Relaxed structures: Si0.25Ge0.75/Si0.9375Ge0.0625 on Si0.75Ge0.25(001)

Each layer is strained to the substrate's lattice, and an alloy is one quasirandom cell.

A superlattice of the two layers (Ge40Si56), relaxed in r2SCAN:
96
Lattice="7.7584 0 0 0 7.7584 0 0 0 33.2306" pbc="T T T"
Ge 7.751 0.002 0.703
Ge 3.886 3.884 0.685
Ge 7.753 3.878 0.686
Ge 3.888 7.754 0.69
Ge 1.944 0.008 2.133
Ge 1.938 3.872 2.122
Ge 5.821 3.901 2.146
Ge 5.815 7.738 2.166
Ge 1.934 5.815 3.55
Ge 1.962 1.945 3.586
Ge 5.797 1.951 3.586
Si 5.824 5.809 3.559
Ge 7.757 1.945 5.023
Si 3.881 1.971 4.992
Ge 3.902 5.785 4.956
Ge 7.735 5.813 4.983
Ge 3.888 0.017 6.348
Si 0.016 3.893 6.402
Si 3.862 3.864 6.373
Si 7.749 7.744 6.381
Si 1.946 3.886 7.739
Ge 5.811 3.907 7.768
Ge 5.836 7.728 7.791
Ge 1.921 7.752 7.761
Ge 5.822 1.944 9.187
Ge 1.936 1.972 9.162
Ge 1.967 5.787 9.182
Si 5.794 5.812 9.204
Ge 0.001 1.949 10.618
Ge 3.878 1.944 10.611
Si 3.901 5.813 10.581
Ge 7.737 5.809 10.589
Ge 3.888 3.916 12.018
Ge 3.883 7.721 12.006
Ge 7.756 7.753 12.039
Ge 7.751 3.885 12.053
Ge 1.949 3.885 13.464
Ge 5.81 3.907 13.494
Ge 5.809 7.731 13.483
Ge 1.95 7.753 13.461
Ge 1.975 1.939 14.906
Ge 5.785 1.937 14.911
Ge 1.941 5.82 14.902
Si 5.816 5.822 14.899
Ge 0 1.937 16.327
Si 3.88 1.938 16.336
Ge 3.907 5.817 16.317
Ge 7.729 5.821 16.317
Si 3.884 0.02 17.696
Si 3.885 3.857 17.692
Si 7.752 3.881 17.711
Si 7.754 7.756 17.717
Si 1.944 3.88 19.033
Si 1.946 7.757 19.041
Si 5.812 0.004 19.052
Si 5.814 3.874 19.052
Si 1.94 1.944 20.381
Si 5.818 1.939 20.4
Si 1.944 5.814 20.384
Si 5.814 5.819 20.393
Si 0.006 1.944 21.729
Si 3.873 1.944 21.737
Si 0.004 5.814 21.731
Si 3.875 5.815 21.738
Si 0.025 0.004 23.061
Si 3.854 0 23.071
Si 0.001 3.876 23.083
Si 3.878 3.879 23.093
Si 1.935 0.004 24.434
Ge 5.823 0.004 24.434
Si 1.935 3.876 24.435
Si 5.823 3.875 24.435
Si 1.939 1.941 25.79
Si 5.819 1.964 25.812
Si 1.915 5.818 25.769
Si 5.843 5.794 25.791
Si 0.004 1.944 27.146
Si 3.874 1.945 27.147
Si 0.005 5.815 27.145
Ge 3.874 5.815 27.147
Si 0.001 0.001 28.489
Si 3.878 0.025 28.51
Si 0.006 3.879 28.498
Si 3.873 3.855 28.52
Si 1.935 0.007 29.846
Si 5.823 0.005 29.841
Si 5.824 3.875 29.844
Si 1.935 3.873 29.858
Si 1.934 1.937 31.207
Si 5.824 1.938 31.19
Si 1.936 5.822 31.19
Si 5.823 5.821 31.183
Si 3.887 1.938 32.532
Si 7.75 1.936 32.539
Si 3.882 5.821 32.522
Si 7.756 5.823 32.534
